Relaxed structures: amorphous SiO2/HfO2 with an oxide layer of 50% Ba and 50% Mo

Each slab has the added oxide between SiO2 below and HfO2 above. Learned potentials melted, quenched and relaxed it. DFT then relaxed only its middle, for up to 12 steps.

A slab (Ba4Hf24Mo4O112Si24), relaxed in r2SCAN:
168
Lattice="10.5 0 0 0 10.5 0 0 0 30" pbc="T T F"
O 3.967 4.629 5.02
O 3.258 1.998 5.255
O 1.226 3.705 5.311
O 4.621 7.228 5.353
Si 2.859 3.557 5.614
O 6.643 5.344 5.683
Si 5.016 5.669 5.767
O 6.356 9.007 6.017
O 9.648 1.973 6.083
O 9.304 4.615 6.063
O 8.404 7.239 6.121
O 3.869 9.921 6.072
O 8.76 9.915 6.244
Si 10.417 3.417 6.293
Si 4.815 8.59 6.287
Si 8.084 5.656 6.447
Si 3.644 0.997 6.502
Si 7.81 8.662 6.649
Si 8.967 0.831 7.032
O 5.014 1.647 7.09
O 2.965 3.715 7.226
O 4.716 5.544 7.344
O 2.458 1.23 7.644
O 7.546 1.38 7.59
O 0.539 3.223 7.812
O 4.599 8.04 7.816
O 2.336 6.853 8
O 8.011 5.58 8.076
Si 6.07 1.26 8.237
Si 2.073 2.758 8.178
Si 3.93 6.607 8.242
O 9.85 0.458 8.326
O 7.625 8.585 8.282
O 5.637 10.237 8.606
O 10.43 6.488 8.8
O 0.984 8.976 8.892
Si 6.19 8.803 9.046
Si 1.238 7.367 9.098
Si 9.014 5.938 9.363
O 6.002 2.238 9.478
Si 0.063 10.171 9.537
O 2.138 2.915 9.748
O 4.091 6.117 9.774
O 9.139 4.523 10.076
O 5.864 7.948 10.251
O 0.991 0.656 10.409
O 8.559 7.034 10.518
O 9.392 9.548 10.461
O 1.782 6.91 10.572
Si 1.352 2.135 10.974
Si 6.352 2.108 11.067
Si 3.133 6.177 11.12
O 6.349 0.538 11.405
O 7.801 2.731 11.359
O 0.001 2.848 11.473
Si 9.11 3.717 11.507
Si 8.894 8.382 11.463
O 5.154 3.019 11.687
O 3.081 4.662 11.678
O 2.553 2.11 12.057
Ba 6.496 6.07 12.126
O 7.488 8.761 12.188
Si 3.665 3.269 12.321
O 3.804 6.998 12.331
O 10.048 8.037 12.52
O 4.784 9.33 12.542
Si 6.32 9.927 12.624
O 8.854 4.724 12.695
O 2.054 8.79 13.097
Si 3.649 8.391 13.274
Si 0.628 8.268 13.762
O 3.935 3.332 13.884
O 6.678 0.02 14.021
O 6.231 4.658 14.264
O 0.886 3.217 14.474
O 10.45 9.507 14.65
O 0.764 6.974 14.671
O 4.038 8.195 14.789
Ba 9.478 5.099 15.198
Mo 5.015 4.015 15.346
O 7.22 7.194 15.824
Mo 1.806 2.93 15.913
O 2.673 1.43 15.979
O 3.129 4.241 15.973
O 5.676 2.628 16.089
Ba 5.425 10.278 16.056
O 10.427 1.296 16.309
Mo 10.208 10.093 16.402
O 5.15 5.448 16.55
Ba 2.758 6.876 16.663
O 8.583 9.619 16.971
O 0.881 3.782 17.226
O 1.06 9.241 17.183
O 7.803 5.123 17.337
Mo 6.598 6.568 17.296
O 5.139 7.921 17.679
O 7.341 7.489 18.754
O 9.987 0.054 18.936
O 6.364 10.202 18.922
O 2.882 5.242 18.981
O 9.906 5.265 19.04
O 6.058 5.386 19.029
O 2.942 10.45 18.971
O 2.915 2.75 19.094
O 6.348 2.805 19.094
O 9.766 2.789 19.09
O 2.789 7.953 19.107
O 9.988 8.044 19.134
Hf 8.303 9.329 19.234
Hf 1.093 4.027 19.335
Hf 8.155 4.066 19.289
Hf 4.532 9.241 19.313
Hf 1.164 9.303 19.404
Hf 4.562 4.037 19.511
Hf 6.402 1.347 20.528
Hf 2.909 1.359 20.549
Hf 9.883 1.422 20.551
Hf 2.844 6.569 20.595
Hf 6.431 6.624 20.621
Hf 9.883 6.638 20.558
O 8.155 0.258 20.691
O 4.667 0.245 20.768
O 1.161 0.261 20.816
O 1.133 5.487 20.816
O 8.087 5.455 20.767
O 4.785 8.011 20.884
O 1.109 2.774 20.984
O 8.107 2.77 21.016
O 4.578 5.452 20.973
O 8.093 8.06 21.011
O 4.634 2.739 21.056
O 1.153 8.015 21.056
O 2.891 1.62 22.695
O 6.388 1.622 22.693
O 9.886 1.62 22.69
O 2.89 6.87 22.693
O 6.384 6.871 22.695
O 9.889 6.869 22.691
O 2.892 4.147 22.886
O 6.385 4.148 22.887
O 9.89 4.145 22.886
O 2.891 9.397 22.887
O 6.387 9.399 22.885
O 9.889 9.397 22.886
Hf 1.141 3.031 23.174
Hf 4.638 3.03 23.178
Hf 8.137 3.031 23.175
Hf 1.139 8.282 23.172
Hf 4.639 8.28 23.176
Hf 8.138 8.282 23.175
Hf 2.891 0.366 24.278
Hf 6.389 0.367 24.277
Hf 9.89 0.369 24.275
Hf 2.891 5.617 24.277
Hf 6.388 5.616 24.279
Hf 9.89 5.617 24.274
O 1.135 1.662 24.647
O 8.141 1.661 24.65
O 1.136 6.911 24.644
O 8.14 6.908 24.645
O 4.643 1.661 24.653
O 1.142 4.469 24.701
O 4.637 4.466 24.708
O 8.138 4.467 24.701
O 4.639 6.91 24.651
O 1.141 9.721 24.699
O 4.64 9.718 24.704
O 8.138 9.719 24.701

A slab (Ba4Hf24Mo4O112Si24), relaxed in r2SCAN:
168
Lattice="10.5 0 0 0 10.5 0 0 0 31" pbc="T T F"
O 2.502 4.258 5.432
O 5.231 5.897 5.654
O 10.445 3.09 5.85
Si 3.899 4.96 6.081
O 7.493 2.953 6.276
O 7.966 6.501 6.31
Si 1.437 3.488 6.445
O 4.702 3.563 6.409
Si 9.06 3.06 6.79
Si 6.396 6.218 6.798
O 0.376 6.528 6.823
O 2.119 2.193 7.109
O 3.147 6.063 7.054
Si 6.14 3.351 7.158
Si 9.309 6.097 7.193
O 9.16 4.525 7.435
O 6.425 4.864 7.735
Si 1.668 5.991 7.744
O 5.918 7.503 7.653
O 9.197 1.808 7.824
O 1.319 4.409 7.805
O 5.834 2.175 8.228
O 5.696 10.062 8.392
O 3.481 0.656 8.474
O 9.209 6.753 8.642
Si 2.323 1.757 8.661
Si 6.169 8.598 8.813
Si 5.029 0.92 8.892
O 7.749 8.847 9.004
O 0.892 1.212 9.183
O 1.892 6.64 9.224
Si 9.854 1.72 9.306
Si 8.95 7.951 9.622
O 2.973 2.798 9.749
O 10.28 8.822 9.962
O 9.618 3.098 10.116
O 5.301 8.137 10.059
O 9.253 0.617 10.357
O 4.955 1.234 10.518
O 3.375 5.305 10.744
Si 1.883 5.932 10.704
O 0.686 4.869 10.906
Si 3.875 2.369 11.043
O 8.47 7.266 10.99
Si 10.133 9.97 11.119
Si 9.977 3.937 11.466
Si 5.47 7.772 11.601
O 4.827 3.508 11.731
O 5.702 6.154 11.68
O 1.023 10.494 11.735
Si 4.495 5.096 11.899
O 8.684 4.73 12.037
O 1.774 6.832 12.068
O 2.881 1.833 12.188
O 6.698 8.626 12.235
O 4.134 8.232 12.336
O 9.276 9.313 12.34
Si 8.227 8.074 12.372
O 10.45 3.017 12.721
Si 1.927 0.695 12.889
O 3.791 5.491 13.3
Si 8.165 5.263 13.499
Si 2.451 6.397 13.494
O 8.285 6.942 13.519
O 3.007 10.218 13.543
Ba 6.138 1.001 13.794
Si 3.8 8.842 13.84
O 1.03 1.251 14.104
O 6.757 4.8 14.053
Si 10.282 2.332 14.228
O 1.518 5.33 14.289
O 2.736 7.705 14.388
O 7.778 9.705 14.445
O 8.845 1.683 14.557
O 9.233 4.822 14.643
O 5.13 9.091 14.634
O 0.251 3.207 15.577
O 10.429 6.968 15.557
Mo 0.332 5.246 15.682
Ba 6.407 6.919 15.677
Mo 8.649 10.002 15.929
O 10.395 9.828 15.992
O 5.513 2.289 16.088
O 2.928 3.175 16.287
O 3.179 9.873 16.501
Ba 7.931 3.339 16.707
O 4.212 7.272 16.75
O 8.157 8.484 16.801
O 8.062 0.713 17.079
Mo 4.373 3.082 17.188
O 1.185 5.25 17.208
Ba 1.365 1.219 17.444
O 5.161 4.707 17.386
O 8.908 5.83 17.393
Hf 9.916 7.665 17.489
O 1.443 8.026 17.495
Mo 3.161 8.454 17.478
O 4.034 1.706 18.413
O 9.781 9.216 18.907
O 9.898 1.625 18.958
O 3.293 4.166 19.147
O 3.281 6.761 19.117
O 3.66 9.372 19.059
O 6.77 1.533 19.216
O 6.967 4.196 19.202
O 6.774 6.707 19.151
O 10.39 6.773 19.241
O 10.333 4.269 19.339
O 6.727 9.515 19.252
Hf 8.475 0.333 19.481
Hf 1.573 5.482 19.541
Hf 5.083 5.561 19.482
Hf 5.176 0.31 19.603
Hf 8.564 5.533 19.553
O 1.663 1.838 20.384
Hf 10.332 2.748 20.649
Hf 6.8 8.108 20.719
Hf 10.352 8.277 20.743
Hf 3.249 2.894 20.761
Hf 6.856 2.908 20.764
Hf 3.225 8.142 20.79
O 5.023 7.032 20.935
O 8.569 7.034 20.93
O 8.541 1.712 21.045
O 4.96 1.763 20.975
O 1.571 6.925 20.982
O 5.108 4.331 21.119
O 1.646 4.276 21.21
O 8.537 4.264 21.207
O 1.551 9.428 21.154
O 5.02 9.563 21.221
O 8.605 9.563 21.178
O 3.307 3.126 22.855
O 6.809 3.128 22.854
O 10.309 3.126 22.855
O 3.308 8.376 22.858
O 6.812 8.377 22.857
O 10.31 8.376 22.857
O 6.813 0.403 23.048
O 6.814 5.655 23.049
O 3.312 0.402 23.051
O 10.313 0.402 23.051
O 3.313 5.652 23.051
O 10.315 5.653 23.052
Hf 1.563 4.538 23.341
Hf 5.064 4.539 23.339
Hf 8.563 4.54 23.339
Hf 1.562 9.788 23.343
Hf 5.063 9.79 23.34
Hf 8.562 9.789 23.341
Hf 3.314 1.875 24.439
Hf 6.814 1.875 24.438
Hf 10.313 1.875 24.439
Hf 3.315 7.123 24.442
Hf 6.815 7.124 24.441
Hf 10.315 7.124 24.442
O 1.56 3.168 24.814
O 5.061 3.169 24.81
O 8.56 3.169 24.811
O 1.56 8.418 24.816
O 5.061 8.418 24.813
O 8.563 8.419 24.814
O 1.564 0.726 24.865
O 5.065 0.727 24.864
O 8.563 0.727 24.865
O 1.566 5.976 24.866
O 5.066 5.977 24.865
O 8.564 5.978 24.865

A slab (Ba4Hf24Mo4O112Si24), relaxed in r2SCAN:
168
Lattice="10.5 0 0 0 10.5 0 0 0 30" pbc="T T F"
O 4.016 4.548 5.149
O 9.2 5.596 5.221
O 5.059 8.904 5.23
O 1.372 5.433 5.268
O 3.246 7.139 5.328
O 6.581 5.103 5.355
O 7.426 7.683 5.394
O 5.934 2.507 5.513
O 7.062 10.428 5.467
O 8.515 2.015 5.616
O 2.529 9.743 5.607
Si 2.9 5.617 5.736
O 0.161 3.307 5.789
Si 5.436 4.038 5.82
Si 7.759 6.128 5.803
O 0.315 0.647 5.919
Si 0.003 4.905 5.942
Si 3.629 8.592 5.9
Si 6.535 8.962 5.896
Si 7.073 1.446 6.046
Si 9.963 1.967 6.319
Si 1.467 10.311 6.692
O 5.168 4.098 7.436
O 2.956 5.472 7.362
O 7.894 6.068 7.414
O 0.84 8.974 7.41
O 10.377 5.223 7.541
O 3.792 8.636 7.536
O 6.391 8.9 7.535
O 7.075 1.338 7.665
O 2.117 0.875 7.766
O 9.82 1.981 7.939
O 5.305 6.587 7.895
O 4.625 1.343 8.244
Si 4.356 5.309 8.16
Si 5.158 8.145 8.277
Si 9.157 5.873 8.394
O 9.598 7.411 8.805
Si 10.375 8.834 8.761
O 9.327 10.115 8.848
Si 3.195 1.017 8.926
Si 6.087 1.479 9.017
Si 9.229 1.226 9.219
O 9.072 4.886 9.635
O 7.968 2.369 9.651
O 3.266 10.101 9.711
O 4.323 5.096 9.775
O 5.115 8.197 9.846
O 6.547 0.201 9.945
O 2.545 2.036 10.02
O 0.878 8.849 10.04
O 5.443 2.49 10.179
Si 8.199 3.828 10.473
O 10.052 1.308 10.597
O 6.867 4.71 10.68
Si 2.223 9.402 10.73
Si 5.34 5.132 11.075
Si 4.69 8.086 11.425
O 3.048 8.196 11.43
Si 2.275 1.633 11.591
Si 6.558 10.497 11.559
O 1.831 0.07 11.781
Si 5.099 2.438 11.777
O 9.052 3.394 11.775
O 5.222 6.583 11.783
Si 10.025 2.104 12.027
O 5.455 9.417 11.95
O 7.984 9.979 12.095
O 1.084 2.537 12.214
O 4.976 4.002 12.186
O 6.258 1.422 12.333
O 3.712 1.801 12.28
O 9.568 1.136 13.253
O 4.157 8.101 13.793
Mo 8.709 10.148 13.877
Ba 1.502 7.012 14.071
O 9.982 9.089 14.255
O 7.029 8.622 14.383
O 8.355 3.088 14.61
O 9.754 5.652 14.619
Mo 5.394 8.339 15.049
O 0.725 3.259 15.219
O 8.076 0.221 15.361
Mo 9.626 4.019 15.363
O 3.708 2.508 15.46
O 5.543 6.854 16.026
O 2.612 7.21 16.067
O 5.115 9.686 16.117
O 1.534 1.162 16.406
Ba 6.136 1.974 16.517
Mo 2.369 2.663 16.546
Ba 8.267 6.973 16.811
O 9.024 4.355 17.003
O 2.102 4.564 16.988
Hf 3.799 6.072 17.143
O 5.1 4.472 17.168
Ba 1.745 9.305 17.846
O 2.975 2.515 18.264
O 4.135 7.646 18.42
O 9.938 8.036 18.465
O 7.144 2.997 18.722
O 7.073 8.235 18.735
O 3.819 0.071 18.771
O 10.246 0.243 18.819
O 6.986 0.251 18.789
O 0.071 2.96 18.805
O 7.23 5.566 18.832
O 0.052 5.474 18.916
Hf 5.564 4.32 19.101
O 3.539 5.261 19.056
Hf 8.895 4.142 19.22
Hf 1.682 4.215 19.185
Hf 5.351 9.384 19.192
Hf 8.745 9.503 19.27
O 1.836 7.902 20.067
O 5.135 2.673 20.206
Hf 3.451 1.365 20.313
Hf 0.103 1.518 20.33
Hf 0.052 6.95 20.293
Hf 7.019 1.607 20.357
Hf 3.51 6.868 20.387
Hf 7.093 6.899 20.424
O 1.902 2.747 20.538
O 8.792 2.715 20.615
O 5.271 8.045 20.683
O 8.805 8.072 20.735
O 5.342 0.205 20.83
O 1.782 0.256 20.806
O 1.772 5.5 20.836
O 5.426 5.507 20.777
O 8.787 5.49 20.811
O 8.696 0.246 20.867
O 0.046 1.394 22.489
O 3.547 1.395 22.486
O 7.05 1.393 22.484
O 0.048 6.642 22.473
O 3.548 6.642 22.474
O 7.05 6.644 22.474
O 0.046 4.115 22.675
O 3.548 4.114 22.673
O 7.045 4.115 22.674
O 0.048 9.367 22.679
O 3.548 9.368 22.678
O 7.047 9.367 22.677
Hf 1.798 5.229 22.955
Hf 5.297 5.228 22.958
Hf 8.796 5.229 22.956
Hf 1.798 10.482 22.971
Hf 5.298 10.48 22.968
Hf 8.797 10.481 22.969
Hf 0.046 2.647 24.07
Hf 3.547 2.645 24.068
Hf 7.047 2.643 24.067
Hf 0.047 7.889 24.061
Hf 3.547 7.89 24.06
Hf 7.047 7.89 24.06
O 1.798 1.348 24.445
O 5.301 1.346 24.442
O 8.795 1.348 24.445
O 1.797 6.594 24.43
O 5.298 6.594 24.431
O 8.8 6.595 24.43
O 1.797 3.79 24.485
O 5.295 3.788 24.488
O 8.795 3.79 24.486
O 1.797 9.034 24.489
O 5.296 9.034 24.49
O 8.795 9.035 24.489

A slab (Ba4Hf24Mo4O112Si24), relaxed in r2SCAN:
168
Lattice="10.5 0 0 0 10.5 0 0 0 30" pbc="T T F"
O 6.726 3.791 5.003
O 4.233 2.712 5.073
O 1.91 1.123 5.462
O 9.252 4.657 5.499
Si 5.255 3.833 5.688
O 4.84 5.424 5.666
O 0.233 6.815 5.816
O 0.331 9.541 5.838
Si 3.357 1.663 5.989
Si 7.985 3.82 6.031
O 4.16 0.255 6.217
O 8.288 2.269 6.349
O 8.543 8.26 6.291
Si 10.364 5.351 6.454
Si 10.164 8.204 6.451
Si 1.011 0.326 6.564
O 1.026 4.237 6.597
O 6.202 9.382 6.69
O 4.175 7.852 6.823
Si 4.406 6.244 7.032
Si 4.647 9.438 7.07
O 10.489 1.35 7.269
O 2.946 2.609 7.27
O 5.408 3.419 7.284
Si 7.622 9.087 7.344
O 7.623 4.59 7.421
O 3.037 5.492 7.423
Si 8.918 1.454 7.587
Si 2.288 4.052 7.598
O 8.337 10.475 7.681
O 1.908 10.267 7.788
O 9.9 5.67 7.986
O 10.433 8.205 8.065
O 5.475 5.844 8.241
Si 6.268 4.406 8.274
O 4.267 9.809 8.611
O 7.386 8.302 8.729
O 8.599 2.178 8.985
Si 10.288 6.881 8.992
Si 2.716 9.701 9.129
O 1.901 3.933 9.161
O 2.503 8.235 9.629
O 6.246 4.066 9.79
O 0.983 6.243 9.879
O 9.11 6.985 10.104
Si 7.774 7.859 10.221
Si 1.021 4.665 10.315
Si 9.163 2.741 10.357
O 10.005 4.109 10.354
Ba 3.819 6.228 10.391
O 2.56 0.213 10.465
O 10.225 1.612 10.893
O 6.504 7.099 10.96
O 7.986 2.853 11.433
O 8.222 8.962 11.369
O 1.86 4.623 11.664
Si 2.666 0.166 12.056
Si 10.442 1.089 12.382
O 10.22 9.994 12.432
Si 6.258 7.482 12.537
O 5.702 8.992 12.492
O 4.126 0.558 12.679
O 1.556 1.255 12.73
O 6.828 0.877 12.753
O 2.298 9.232 12.754
Si 7.754 2.198 12.859
Mo 9.137 8.612 13.044
O 5.088 6.579 13.215
Si 5.578 10.441 13.2
O 7.713 7.332 13.285
O 9.321 1.806 13.358
O 0.205 7.686 13.526
O 7.013 3.299 13.783
Ba 1.812 3.96 13.961
Si 1.676 8.382 13.987
O 2.742 7.178 14.259
O 4.258 3.068 14.354
O 8.649 9.472 14.424
Si 5.74 3.451 14.787
O 5.555 10.259 14.782
Mo 4.359 6.378 15.06
O 5.674 5.058 15.239
O 1.383 9.353 15.258
Ba 3.45 0.826 15.54
O 1.025 2.034 15.577
O 6.244 2.502 16.039
O 3.138 5.417 16.027
O 4.948 7.596 16.077
Ba 7.067 9.564 16.774
O 9.749 0.681 17.033
O 1.359 7.452 17.124
Hf 0.549 9.249 17.195
Mo 0.55 1.882 17.275
O 0.905 3.843 17.263
O 1.766 0.588 17.642
Hf 1.722 5.609 17.621
O 9.303 8.367 17.645
O 5.13 0.819 17.782
O 5.135 3.921 17.837
Mo 6.098 2.421 17.934
O 7.821 2.352 18.372
O 3.065 5.74 19.066
O 0.07 2.316 19.184
O 0.354 5.99 19.221
O 5.899 8.913 19.165
O 0.579 9.182 19.297
O 3.031 2.418 19.39
O 5.656 5.879 19.448
O 3.322 9.29 19.416
Hf 9.745 7.63 19.509
Hf 4.129 0.672 19.747
O 5.537 2.349 19.741
Hf 4.467 7.532 19.745
Hf 4.327 4.09 19.817
O 7.987 0.376 20.345
Hf 8.881 2.171 20.376
O 8.033 7.487 20.505
O 8.056 4.045 20.625
Hf 1.503 2.409 20.878
Hf 1.82 9.181 20.902
Hf 6.818 9.389 20.889
Hf 6.962 5.621 20.975
Hf 1.513 5.732 20.968
O 2.821 7.412 21.043
O 2.535 0.586 21.074
O 2.746 4.171 21.126
O 5.298 0.216 21.284
O 0.261 7.63 21.338
O 10.415 1.095 21.372
O 0.244 4.084 21.376
O 5.403 4.371 21.443
O 5.503 7.655 21.416
O 1.387 2.395 23.025
O 6.637 2.398 23.024
O 1.385 5.886 23.026
O 6.636 5.888 23.026
O 1.383 9.386 23.022
O 6.633 9.391 23.021
O 4.109 2.388 23.225
O 9.358 2.389 23.219
O 4.107 5.886 23.225
O 9.357 5.888 23.222
O 4.104 9.384 23.219
O 9.356 9.39 23.213
Hf 5.218 0.636 23.506
Hf 10.47 0.639 23.505
Hf 5.224 4.138 23.512
Hf 10.473 4.139 23.509
Hf 5.219 7.636 23.508
Hf 10.47 7.638 23.505
Hf 2.635 2.385 24.612
Hf 7.885 2.388 24.608
Hf 2.633 5.883 24.614
Hf 7.885 5.888 24.611
Hf 2.632 9.382 24.609
Hf 7.884 9.388 24.605
O 1.337 0.64 24.978
O 3.777 0.63 25.032
O 6.588 0.642 24.978
O 9.029 0.636 25.029
O 1.34 4.138 24.987
O 3.783 4.134 25.038
O 6.591 4.141 24.988
O 9.032 4.137 25.032
O 1.336 7.635 24.981
O 3.778 7.635 25.036
O 6.588 7.643 24.979
O 9.029 7.641 25.03

A slab (Ba4Hf24Mo4O112Si24), relaxed in r2SCAN:
168
Lattice="10.5 0 0 0 10.5 0 0 0 31" pbc="T T F"
O 2.177 1.953 5.326
O 4.917 3.121 5.588
O 10.025 1.533 5.744
O 7.594 2.522 5.84
O 1.139 9.95 5.846
O 7.888 10.375 5.973
Si 1.027 1.058 6.104
Si 3.613 2.255 6.099
O 4.228 0.771 6.273
Si 8.544 1.323 6.389
Si 6.32 3.353 6.425
O 6.665 4.953 6.432
O 7.317 7.693 6.37
O 0.892 7.412 6.585
O 9.104 5.886 6.705
O 3.289 8.769 6.724
O 0.946 4.78 6.927
Si 1.653 8.799 6.893
Si 7.544 6.204 7.012
Si 7.343 9.203 6.973
Si 0.102 6.146 7.234
Si 4.272 9.977 7.242
O 3.107 3.1 7.399
O 5.803 9.532 7.365
O 1.308 1.248 7.71
O 6.145 2.661 7.903
Si 2.081 4.221 7.934
O 8.712 1.345 8.033
O 3.034 5.487 8.29
O 8.376 9.32 8.253
O 1.35 9.315 8.435
O 3.615 0.023 8.627
O 7.179 6.339 8.591
Si 2.012 0.276 8.821
O 10.498 6.438 8.814
Si 8.544 0.18 9.157
O 1.258 3.728 9.257
O 5.122 4.587 9.33
Si 6.078 3.296 9.382
Si 3.815 5.4 9.74
O 7.5 3.977 9.804
Si 7.482 5.591 10.021
O 9.812 0.053 10.125
O 7.231 0.26 10.072
O 1.886 0.723 10.374
O 5.531 2.223 10.418
Si 10.275 6.665 10.363
O 4.134 6.852 10.417
O 8.849 6.064 10.706
Si 1.42 4.229 10.788
O 3.042 4.5 10.89
O 0.947 5.791 11.029
O 10.434 8.13 11.01
O 6.045 8.629 11.117
O 6.432 6.016 11.165
Si 5.383 7.198 11.436
Si 9.912 9.615 11.443
Si 6.936 9.934 11.439
O 0.575 3.343 11.812
Si 5.356 1.858 11.978
O 3.187 9.331 11.954
O 8.394 9.512 12.061
O 3.769 1.641 12.208
Mo 2.404 0.301 12.254
O 6.1 0.452 12.367
O 0.493 10.174 12.488
O 6.038 3.019 12.85
O 8.613 3.892 12.955
O 4.92 7.105 12.983
Ba 2.034 6.984 13.181
Si 10.259 3.74 13.262
Si 7.178 3.817 13.699
O 0.403 5.127 13.757
O 2.41 0.363 14.014
O 6.488 5.243 14.05
O 0.078 2.547 14.27
Si 5.137 6.108 14.312
O 3.731 5.425 14.553
O 7.397 3.017 15.094
O 1.607 8.126 15.514
O 7.429 0.29 15.618
Ba 0.196 0.389 15.599
O 5.499 7.127 15.56
Ba 1.763 4.068 15.742
Ba 3.955 0.188 16.407
Mo 7.396 1.766 16.459
O 2.096 1.774 16.852
O 9.137 2.008 16.885
O 5.627 2.058 16.865
Mo 1.75 7.734 17.237
O 3.633 7.916 17.278
O 0.82 6.191 17.361
Mo 5.604 7.509 17.399
O 6.186 9.091 17.434
O 6.994 6.427 17.694
O 0.897 9.067 17.877
O 0.406 3.714 18.217
O 3.8 3.809 18.23
O 7.422 3.656 18.261
O 7.364 1.214 18.61
O 3.914 1.255 18.85
Hf 2.091 2.454 18.759
O 0.344 1.25 18.904
Hf 9.229 2.584 18.897
Hf 5.556 2.715 18.868
O 5.092 7.098 19.238
O 2.187 6.888 19.343
Hf 0.398 5.433 19.397
Hf 7.546 5.366 19.432
O 9.173 6.794 19.402
Hf 3.742 5.344 19.62
O 5.635 4.53 19.872
O 2.057 4.331 20.021
O 9.203 4.336 19.987
O 2.15 9.709 20.149
O 5.586 9.749 20.119
O 9.108 9.711 20.088
Hf 7.367 0.228 20.542
Hf 0.369 0.179 20.619
Hf 3.853 0.241 20.642
O 5.686 1.833 20.713
O 2.139 1.711 20.763
O 9.031 1.734 20.754
Hf 9.105 7.838 21.139
Hf 2.11 7.857 21.205
Hf 5.575 7.894 21.198
O 0.428 6.219 21.34
O 7.289 6.258 21.28
O 3.854 6.249 21.412
O 0.355 8.785 21.605
O 7.345 8.82 21.564
O 3.863 8.827 21.69
O 0.358 3.546 22.332
O 3.879 3.59 22.263
O 7.375 3.58 22.304
O 0.333 0.998 22.506
O 3.914 1.05 22.519
O 7.337 0.982 22.499
Hf 2.12 2.61 22.694
Hf 5.627 2.606 22.716
Hf 9.111 2.589 22.724
O 2.1 7.021 23.122
O 5.602 7.02 23.117
O 9.114 7.016 23.121
Hf 0.372 5.483 23.321
Hf 3.872 5.486 23.319
Hf 7.377 5.484 23.319
O 2.121 4.497 23.818
O 5.622 4.5 23.816
O 9.12 4.494 23.826
O 2.105 9.591 23.799
O 5.61 9.592 23.787
O 9.105 9.587 23.802
Hf 0.351 0.19 24.346
Hf 3.852 0.192 24.336
Hf 7.353 0.191 24.348
O 2.111 1.528 24.501
O 5.609 1.527 24.503
O 9.112 1.523 24.519
Hf 2.108 7.923 24.928
Hf 5.609 7.928 24.922
Hf 9.111 7.92 24.929
O 0.362 6.669 25.066
O 3.861 6.673 25.06
O 7.362 6.675 25.057
O 0.357 9.11 25.648
O 3.864 9.114 25.639
O 7.351 9.113 25.648
